Relaxed structures: P63/mmc AuSn(0001) on Fm-3m BaF2(111)

1 cell of AuSn(0001) on 1 of BaF2(111), with [2-1-10] along [10-1]; the film is strained by +0.4% and +0.4% in the plane and +0.0% along its normal. The learned potential PET-MAD placed the film on the substrate, for up to three pairs of terminations. DFT then relaxed up to 6 Å on each side of the interface, with the rest of the substrate held and the rest of the film rigid, and the same atoms of each slab alone.

The interface (5 Au, 6 Ba, 12 F and 5 Sn atoms), relaxed in r2SCAN+rVV10:
28
Lattice="4.3524 0 0 -2.1762 3.7693 0 0 0 48" pbc="T T F"
F 2.177 3.768 6.986
Ba 2.173 1.251 7.811
F -0.001 2.509 8.719
F 2.177 1.258 10.455
Ba -0.005 2.512 11.365
F 0 0 12.266
F 0 2.513 14.043
Ba 0 0 14.931
F 2.176 1.256 15.82
F 0 0 17.597
Ba 2.176 1.256 18.485
F 0 2.513 19.373
F 2.176 1.256 21.15
Ba 0.001 2.511 22.045
F -2.175 3.769 22.951
F 0.006 2.511 24.704
Ba -2.171 3.768 25.604
F 2.186 1.253 26.322
Sn 2.121 1.294 28.862
Au 4.295 0.039 29.771
Sn -0.037 2.542 31.329
Au 0.007 0.005 32.651
Sn 2.179 1.264 34.06
Au 0.003 0.007 35.456
Sn 0.005 2.522 36.894
Au 0.006 0.011 38.246
Sn 2.174 1.255 39.885
Au 2.172 3.764 41.044

The strained slab of P63/mmc AuSn(0001) alone (5 Au and 5 Sn atoms), relaxed in r2SCAN+rVV10:
10
Lattice="4.3524 0 0 -2.1762 3.7693 0 0 0 25.6" pbc="T T F"
Sn 2.137 1.292 6.639
Au 4.303 0.041 7.792
Sn -0.04 2.549 9.199
Au -0.006 0.016 10.639
Sn 2.169 1.274 12.025
Au -0.008 0.018 13.421
Sn -0.005 2.533 14.86
Au -0.004 0.022 16.212
Sn 2.164 1.266 17.851
Au 4.339 0.005 19.009

The interface (5 Au, 6 Ba, 12 F and 5 Sn atoms), relaxed in r2SCAN+rVV10:
28
Lattice="4.3524 0 0 -2.1762 3.7693 0 0 0 48" pbc="T T F"
F 2.177 3.768 7.013
Ba 2.173 1.251 7.839
F -0.001 2.509 8.746
F 2.177 1.258 10.483
Ba -0.005 2.512 11.392
F 0 0 12.293
F 0 2.513 14.07
Ba 0 0 14.959
F 2.176 1.256 15.847
F 0 0 17.624
Ba 2.176 1.256 18.512
F 0 2.513 19.401
F 2.176 1.256 21.178
Ba -0.003 2.515 22.069
F 4.347 0.004 22.987
F -0.013 2.523 24.722
Ba 4.336 0.013 25.625
F 2.166 1.266 26.402
Au 1.234 1.809 28.615
Sn -0.813 2.992 29.698
Au 1.968 1.387 31.313
Sn 4.038 0.192 32.617
Au 1.746 1.516 34.097
Sn -0.43 2.773 35.493
Au 1.744 1.516 36.895
Sn 3.919 0.26 38.32
Au 1.74 1.517 39.765
Sn -0.436 2.773 40.928

The strained slab of P63/mmc AuSn(0001) alone (5 Au and 5 Sn atoms), relaxed in r2SCAN+rVV10:
10
Lattice="4.3524 0 0 -2.1762 3.7693 0 0 0 25.6" pbc="T T F"
Au 1.837 0.535 6.71
Sn -0.348 1.866 7.641
Au 1.834 1.65 9.371
Sn 4.005 0.327 10.682
Au 1.856 1.474 12.144
Sn -0.321 2.73 13.54
Au 1.853 1.473 14.942
Sn 4.029 0.217 16.367
Au 1.849 1.474 17.811
Sn -0.327 2.73 18.975
